Relaxed point defects in TiVMnFe (F-43m)

Each is one defect in a periodic cell, named by the atoms that it adds and removes. Nearby atoms may have rearranged, and its site needn't be the most stable one. Unless it was free, the lattice is the bulk crystal's, which may come from another functional.

One Ti vacancy (Fe16Mn16Ti15V16, net moment 22.1 μB), relaxed in r2SCAN:
63
Lattice="-5.973 5.973 -5.973 5.973 5.973 -5.973 5.973 -5.973 -5.973" pbc="T T T"
Mn 4.51 4.509 -16.422
V 5.963 5.962 -14.965
V 2.983 2.983 -14.902
Mn 4.465 1.493 -13.42
Fe 7.47 1.494 -13.434
Mn 1.493 4.464 -13.42
Fe 4.459 4.459 -13.417
Fe 1.495 7.469 -13.434
V 9.008 0.015 -11.931
V 5.947 2.985 -11.935
V 2.985 5.947 -11.935
Ti 5.971 5.971 -11.945
V 0.015 9.008 -11.931
Ti 2.883 2.883 -11.829
Mn 0.202 0.202 -11.744
Mn 4.465 -1.474 -10.453
Fe 7.47 -1.488 -10.452
Mn 7.461 1.496 -10.45
Mn -1.474 4.464 -10.453
Fe -1.487 7.469 -10.452
Mn 1.496 7.461 -10.45
Fe 4.525 1.501 -10.445
Fe 10.375 1.51 -10.436
Fe 1.502 4.525 -10.445
Mn 4.474 4.474 -10.443
Fe 1.511 10.375 -10.436
Ti 2.883 0.117 -9.063
Ti 0.117 2.883 -9.063
V 2.983 -2.956 -8.963
V 5.947 0.011 -8.961
V -2.956 2.983 -8.963
V 0.011 5.947 -8.961
Ti 8.943 -0.005 -8.943
V 3.014 3.013 -8.933
Ti 5.989 2.998 -8.948
Ti 2.999 5.989 -8.948
Ti -0.004 8.942 -8.943
Mn 1.493 -1.474 -7.482
Fe 4.459 -1.471 -7.487
Mn -1.474 1.493 -7.482
Mn 4.474 1.503 -7.472
Fe -1.47 4.459 -7.487
Mn 1.503 4.474 -7.472
Mn 4.51 -4.476 -7.437
Fe 1.502 1.501 -7.421
Mn -4.476 4.509 -7.437
Fe 4.521 4.521 -7.425
Ti 2.97 -2.97 -5.978
V 5.963 -3.019 -5.984
V 2.985 0.011 -5.999
Ti 5.971 0.001 -5.975
Ti -2.97 2.969 -5.978
V 0.011 2.985 -5.999
Ti 2.999 2.998 -5.957
V -3.019 5.962 -5.984
Ti 0.002 5.971 -5.975
Fe 1.495 -1.488 -4.477
Fe -1.487 1.494 -4.477
Mn 1.496 1.496 -4.485
Ti 3.003 -0.005 -3.004
Ti -0.004 3.003 -3.004
V 0.015 0.015 -2.938
Fe 1.511 1.51 -1.571

One V vacancy (Fe16Mn16Ti16V15, net moment 22.5 μB), relaxed in r2SCAN:
63
Lattice="-5.973 5.973 -5.973 5.973 5.973 -5.973 5.973 -5.973 -5.973" pbc="T T T"
Ti 5.976 2.996 -14.929
Fe 4.473 4.481 -13.442
Fe 1.528 7.47 -13.443
V 2.957 5.988 -11.961
Ti 5.96 5.981 -11.954
V 2.981 0.004 -11.933
Ti 2.978 2.995 -11.908
V 5.969 2.992 -11.933
Ti 8.95 2.983 -11.943
V 0.017 8.978 -11.929
Mn 1.49 1.464 -10.457
Fe 4.497 1.476 -10.534
Fe 1.464 4.509 -10.483
Mn 4.509 4.483 -10.457
Mn 1.482 7.465 -10.464
Fe 4.473 7.469 -10.455
Fe 1.515 -1.464 -10.431
Mn 4.471 -1.471 -10.438
Mn 7.444 1.502 -10.438
Fe 7.437 4.458 -10.431
Fe -1.497 7.47 -10.418
V 2.99 -2.957 -8.956
V 0.013 0.004 -8.965
V 5.99 -0.017 -8.979
Ti 8.963 -0.004 -8.969
Ti 0.038 2.995 -8.968
V 8.93 2.983 -8.956
Ti 2.978 5.935 -8.968
V -0.015 5.988 -8.989
V 5.969 5.96 -8.965
Ti 3.096 0.17 -8.85
Ti 5.803 2.877 -8.85
Mn 3.011 2.962 -8.935
Fe 7.464 -4.473 -7.469
Mn 1.508 -1.471 -7.476
Fe 4.476 -1.528 -7.47
Mn 7.455 -1.482 -7.465
Mn -1.504 1.505 -7.478
Fe -1.496 4.481 -7.473
Mn 7.444 4.465 -7.476
Mn -1.505 7.478 -7.477
Fe 1.491 7.469 -7.473
Fe 1.412 1.476 -7.45
Mn 1.49 4.483 -7.438
Fe 4.497 4.561 -7.45
Ti 5.862 0.111 -6.084
Ti 3.096 2.877 -6.144
Ti 5.965 -5.96 -5.981
V 5.958 -2.958 -5.988
V 2.968 -0.017 -5.956
Ti -2.983 2.996 -5.97
V 0.013 2.992 -5.977
Ti -0.008 5.981 -5.986
V 2.981 5.96 -5.977
Fe 4.477 -4.473 -4.482
Mn 4.481 -1.482 -4.491
Mn 1.508 1.502 -4.502
Fe 1.515 4.458 -4.51
Mn 4.471 4.465 -4.502
Ti 2.977 -0.004 -2.983
Ti 0.003 2.983 -2.996
V 2.99 2.983 -3.016
Mn -1.505 1.504 -1.505

One Mn vacancy (Fe16Mn15Ti16V16, net moment 15.9 μB), relaxed in r2SCAN:
63
Lattice="-5.973 5.973 -5.973 5.973 5.973 -5.973 5.973 -5.973 -5.973" pbc="T T T"
Mn 4.496 4.496 -16.425
V 2.98 2.98 -14.906
V 5.942 5.942 -14.901
Mn 4.464 1.493 -13.423
Mn 1.493 4.464 -13.423
Fe 4.454 4.454 -13.414
Ti 8.944 2.992 -11.952
Ti 2.992 8.944 -11.952
V 8.986 0.007 -11.939
V 5.946 2.98 -11.939
V 2.98 5.946 -11.939
Ti 5.967 5.967 -11.93
V 0.007 8.986 -11.939
Ti 0.117 0.117 -11.829
Ti 2.87 2.87 -11.829
Mn 4.464 -1.477 -10.453
Fe 4.527 1.493 -10.453
Mn 7.466 1.493 -10.453
Fe 10.406 1.493 -10.453
Mn -1.477 4.464 -10.453
Fe 1.493 4.527 -10.453
Mn 4.464 4.464 -10.452
Mn 1.493 7.466 -10.453
Fe 1.493 10.406 -10.453
Ti 2.87 0.117 -9.076
Ti 0.117 2.87 -9.076
V 2.98 -2.96 -8.966
V 5.946 0.007 -8.966
Ti 8.944 -0.006 -8.954
V -2.96 2.98 -8.966
Ti 5.989 2.992 -8.954
V 0.007 5.946 -8.966
Ti 2.992 5.989 -8.954
Ti -0.006 8.944 -8.954
V 3.018 3.018 -8.928
Mn 4.496 -4.479 -7.45
Mn 1.493 -1.477 -7.483
Fe 4.454 -1.467 -7.492
Mn -1.477 1.493 -7.483
Mn 4.464 1.494 -7.483
Fe 7.466 1.493 -7.466
Mn -4.479 4.496 -7.45
Fe -1.467 4.454 -7.492
Mn 1.494 4.464 -7.483
Fe 1.493 7.466 -7.466
Fe 1.493 1.493 -7.42
Fe 4.506 4.506 -7.44
V 5.942 -2.955 -6.005
V 2.98 0.007 -6
Ti 5.967 0.016 -5.979
V 0.007 2.98 -6
Ti 2.992 2.992 -5.957
V -2.955 5.942 -6.005
Ti 0.016 5.967 -5.979
Fe 1.493 -1.493 -4.48
Fe -1.493 1.493 -4.48
Mn 1.493 1.493 -4.48
Fe 4.48 1.493 -4.48
Fe 1.493 4.48 -4.48
V 0.007 0.007 -2.96
Ti 2.992 -0.006 -3.002
Ti -0.006 2.992 -3.002
Fe 1.493 1.493 -1.54

One Fe vacancy (Fe15Mn16Ti16V16, net moment 16.4 μB), relaxed in r2SCAN:
63
Lattice="-5.973 5.973 -5.973 5.973 5.973 -5.973 5.973 -5.973 -5.973" pbc="T T T"
Mn 4.48 4.48 -16.372
V 5.962 5.962 -14.961
Ti 5.983 2.977 -14.917
Ti 2.977 5.983 -14.917
Fe 4.48 4.48 -13.439
Ti 2.977 2.977 -11.962
Ti 5.957 0.01 -11.936
V 8.924 0.035 -11.911
V 5.962 2.998 -11.918
Ti 0.01 5.957 -11.936
V 2.998 5.962 -11.918
V 0.035 8.924 -11.911
Mn 1.459 1.459 -10.487
Fe 10.443 1.484 -10.462
Mn 4.48 4.48 -10.507
Fe 1.484 10.443 -10.462
Fe 4.47 1.503 -10.443
Mn 7.432 1.527 -10.419
Fe 1.503 4.47 -10.443
Mn 1.527 7.432 -10.419
Ti 5.983 -2.971 -8.969
Ti 2.977 -0.016 -8.969
Ti -0.016 2.977 -8.969
V 2.951 2.951 -8.995
Ti -2.971 5.983 -8.969
V 5.962 0.028 -8.948
V 8.931 2.998 -8.948
V 0.028 5.962 -8.948
V 2.998 8.931 -8.948
Ti 5.848 3.112 -8.834
Ti 3.112 5.848 -8.834
Mn 4.48 -4.426 -7.466
Mn 1.493 -1.493 -7.466
Fe 4.48 -1.493 -7.466
Mn 7.466 -1.493 -7.466
Mn 4.48 1.44 -7.466
Mn -1.493 1.493 -7.466
Fe 1.503 1.503 -7.477
Fe 7.457 1.503 -7.456
Mn -4.426 4.48 -7.466
Fe -1.493 4.48 -7.466
Mn 1.44 4.48 -7.466
Mn -1.493 7.466 -7.466
Fe 1.503 7.457 -7.456
Ti 3.112 3.112 -6.099
Ti 5.848 5.848 -6.099
Ti 2.977 -2.971 -5.963
V 5.962 -3.015 -5.984
Ti 0.01 0.01 -5.989
V 2.998 0.028 -5.984
Ti -2.971 2.977 -5.963
V 0.028 2.998 -5.984
V -3.015 5.962 -5.984
Fe 1.484 -1.483 -4.47
Mn 4.48 -1.493 -4.48
Fe -1.483 1.484 -4.47
Mn 1.527 1.527 -4.514
Fe 4.49 1.503 -4.489
Mn -1.493 4.48 -4.48
Fe 1.503 4.49 -4.489
V 0.035 0.035 -3.022
V 2.998 2.998 -3.015
Fe 1.484 1.484 -1.503
